Relaxed structures: I4/mmm In(110) on Cmc21 MoP2(111)

9 cells of In(110) on 3 of MoP2(111), with [1-13] along [11-2]; the film is strained by +3.6% and −1.0% in the plane and −2.3% along its normal. The learned potential PET-MAD placed the film on the substrate, for up to three pairs of terminations. DFT then relaxed up to 6 Å on each side of the interface, with the rest of the substrate held and the rest of the film rigid, and the same atoms of each slab alone.

The interface (In45Mo30P60), relaxed in r2SCAN+rVV10:
135
Lattice="-4.9529 5.8416 0 -12.4769 -5.8416 0 0 0 36" pbc="T T F"
P -14.415 1.026 6.502
P -8.606 1.026 6.502
P -2.796 1.026 6.502
Mo -15.159 -2.578 7.059
Mo -9.349 -2.578 7.059
Mo -8.492 3.263 7.059
P -13.057 -1.359 7.338
P -7.247 -1.359 7.338
P -6.39 4.483 7.338
P -15.936 -0.278 7.398
P -10.126 -0.277 7.398
P -4.316 -0.278 7.398
Mo -13.19 -4.933 7.742
Mo -12.333 0.909 7.742
Mo -6.523 0.909 7.742
P -11.639 -2.984 7.78
P -10.782 2.858 7.78
P -4.972 2.858 7.78
P -14.535 -3.339 9.12
P -8.725 -3.339 9.12
P -7.868 2.503 9.12
Mo -14.35 -0.883 9.449
Mo -8.54 -0.883 9.449
Mo -2.73 -0.883 9.449
P -12.155 0.139 9.978
P -6.345 0.139 9.978
P -0.535 0.139 9.978
P -10.147 -4.51 10.236
P -9.29 1.331 10.236
P -3.48 1.331 10.236
Mo -12.334 -3.311 10.251
Mo -11.477 2.531 10.251
Mo -5.667 2.531 10.251
P -10.745 -1.422 10.455
P -4.935 -1.422 10.455
P -4.078 4.42 10.455
P -13.65 -1.753 11.649
P -7.841 -1.753 11.649
P -6.984 4.088 11.649
Mo -13.482 0.7 12.02
Mo -7.672 0.7 12.02
Mo -1.862 0.7 12.02
P -12.16 -4.103 12.587
P -11.303 1.738 12.587
P -5.493 1.738 12.587
P -9.254 -2.889 12.808
Mo -11.471 -1.726 12.832
Mo -5.662 -1.726 12.832
P -8.397 2.952 12.808
P -2.587 2.952 12.808
Mo -4.805 4.115 12.832
P -15.699 0.187 13.064
P -9.89 0.187 13.064
P -4.08 0.187 13.064
P -12.802 -0.172 14.237
P -6.996 -0.174 14.239
P -1.184 -0.166 14.232
Mo -13.482 -3.568 14.607
Mo -7.666 -3.574 14.614
Mo -6.815 2.269 14.618
P -11.309 -2.525 15.172
P -5.494 -2.529 15.181
P -4.644 3.324 15.17
P -14.226 -1.318 15.39
P -8.407 -1.319 15.408
Mo -16.447 -0.156 15.419
Mo -10.631 -0.163 15.438
Mo -4.821 -0.158 15.426
P -7.551 4.525 15.399
P -9.885 -4.084 15.632
P -3.225 1.76 15.624
P -9.027 1.753 15.669
P -12.77 -4.384 16.909
P -11.918 1.454 16.9
P -6.106 1.453 16.908
Mo -12.656 -1.967 17.151
Mo -6.82 -1.96 17.164
Mo -5.962 3.874 17.169
P -16.277 -0.897 17.786
P -10.459 -0.95 17.802
P -4.618 -0.944 17.758
Mo -10.598 -4.432 17.902
P -1.8 0.241 17.902
P -13.44 0.274 17.95
Mo -3.906 1.403 17.913
P -7.589 0.261 17.979
Mo -9.736 1.382 17.956
P -14.833 -2.496 18.142
P -9.013 -2.508 18.267
P -8.153 3.335 18.264
In -12.209 -2.985 19.844
In -5.081 3.257 19.825
In -6.071 -2.668 19.878
In -11.838 0.287 19.98
In -5.634 0.284 20.074
In -2.326 1.126 20.395
In -15.83 0.121 20.456
In -8.712 0.678 20.643
In -9.001 -2.476 20.921
In -7.956 3.529 20.998
In -14.396 -2.068 22.036
In -11.386 -1.361 22.374
In -12.82 -5.009 22.731
In -10.897 1.981 22.707
In -4.842 3.177 22.72
In -7.018 -0.57 22.763
In -3.674 -0.066 22.805
In -14.254 1.136 22.851
In -11.493 -3.269 24.944
In -8.17 -2.62 24.944
In -4.847 -1.971 24.944
In -15.63 -0.673 24.944
In -12.308 -0.024 24.944
In -8.985 0.625 24.944
In -5.662 1.274 24.944
In -2.339 1.923 24.944
In -6.477 4.519 24.944
In -12.746 -5.224 27.224
In -13.561 -1.979 27.224
In -10.238 -1.33 27.224
In -6.915 -0.681 27.224
In -3.592 -0.032 27.224
In -14.376 1.267 27.224
In -11.053 1.916 27.224
In -7.73 2.565 27.224
In -4.407 3.214 27.224
In -11.493 -3.271 29.531
In -8.17 -2.622 29.531
In -4.847 -1.973 29.531
In -15.631 -0.675 29.531
In -12.308 -0.026 29.531
In -8.985 0.624 29.531
In -5.662 1.273 29.531
In -2.339 1.922 29.531
In -6.477 4.518 29.531

The strained slab of I4/mmm In(110) alone (In45), relaxed in r2SCAN+rVV10:
45
Lattice="-4.9529 5.8416 0 -12.4769 -5.8416 0 0 0 22.4" pbc="T T F"
In -11.514 -3.261 6.569
In -8.191 -2.612 6.569
In -4.868 -1.963 6.569
In -15.652 -0.665 6.569
In -12.329 -0.015 6.569
In -9.006 0.634 6.569
In -5.683 1.283 6.569
In -2.36 1.932 6.569
In -6.498 4.528 6.569
In -12.768 -5.209 8.927
In -13.583 -1.964 8.927
In -10.26 -1.315 8.927
In -6.937 -0.666 8.927
In -3.614 -0.017 8.927
In -14.398 1.281 8.927
In -11.075 1.93 8.927
In -7.752 2.579 8.927
In -4.429 3.229 8.927
In -11.513 -3.263 11.2
In -8.19 -2.614 11.2
In -4.867 -1.965 11.2
In -15.651 -0.667 11.2
In -12.328 -0.017 11.2
In -9.005 0.632 11.2
In -5.682 1.281 11.2
In -2.36 1.93 11.2
In -6.497 4.526 11.2
In -12.767 -5.217 13.479
In -13.582 -1.972 13.479
In -10.259 -1.323 13.479
In -6.936 -0.674 13.479
In -3.613 -0.025 13.479
In -14.397 1.273 13.479
In -11.074 1.922 13.479
In -7.751 2.571 13.479
In -4.428 3.22 13.479
In -11.514 -3.264 15.787
In -8.191 -2.615 15.787
In -4.868 -1.966 15.787
In -15.652 -0.668 15.787
In -12.329 -0.019 15.787
In -9.006 0.63 15.787
In -5.683 1.279 15.787
In -2.36 1.928 15.787
In -6.498 4.525 15.787
